Relaxed structures from a DFT study of gaseous RuOCl4; name: tetrachlorooxoruthenium

They can include metastable forms and fragments. An ion may have rearranged or come apart. Learned potentials proposed many of the starting structures.

The neutral form of RuOCl4 (4 Cl, 1 O and 1 Ru atoms, singlet), relaxed in ωB97X-D3(BJ):
6
pbc="F F F"
Ru -0.092 -0.088 0.172
O -0.774 -0.74 1.453
Cl -1.694 0.528 -1.258
Cl 0.309 -1.695 -1.327
Cl 2.124 -0.115 0.446
Cl 0.126 2.109 0.514

The cation of RuOCl4 (4 Cl, 1 O and 1 Ru atoms, charge +1, doublet), relaxed in ωB97X-D3(BJ):
6
pbc="F F F"
Ru 0.313 0.215 0.671
O -0.495 -0.051 2.028
Cl -1.99 -0.529 -1.78
Cl -0.298 -1.214 -1.019
Cl 2.374 -0.483 0.537
Cl 0.097 2.062 -0.437

The anion of RuOCl4 (4 Cl, 1 O and 1 Ru atoms, charge -1, doublet), relaxed in ωB97X-D3(BJ):
6
pbc="F F F"
Ru -0.045 -0.042 0.083
O -0.763 -0.704 1.396
Cl -1.454 0.654 -1.508
Cl 0.137 -2.072 -1.08
Cl 2.187 0.021 0.172
Cl -0.061 2.143 0.938
